Relaxed point defects in NiNb4SiSn2 (I4/mcm)

Each is one defect in a periodic cell, named by the atoms that it adds and removes. Nearby atoms may have rearranged, and its site needn't be the most stable one. Unless it was free, the lattice is the bulk crystal's, which may come from another functional.

One interstitial He atom (HeNb8Ni2Si2Sn4, net moment 0.6 μB), relaxed in r2SCAN with the lattice free:
17
Lattice="0.0172 0.0172 5.0547 5.2572 -5.3087 -7.5821 5.2625 5.2625 -7.5461" pbc="T T T"
Nb 8.531 0.757 -10.058
Sn 6.776 1.493 -7.679
Nb 6.133 -3.104 -7.568
Nb 8.449 -0.831 -7.539
Ni 5.065 -0.218 -6.346
He 6.572 1.289 -5.242
Nb 4.403 -3.097 -5.03
Sn 6.857 -1.578 -5.041
Sn 3.705 1.574 -5.041
Nb 6.057 3.265 -5.004
Si 5.337 -5.226 -3.775
Ni 5.083 -0.2 -3.781
Sn 3.579 -1.704 -2.514
Nb 2.197 0.867 -2.513
Nb 4.469 3.183 -2.484
Nb 2.203 -0.863 0.025
Si 0.074 0.072 1.279
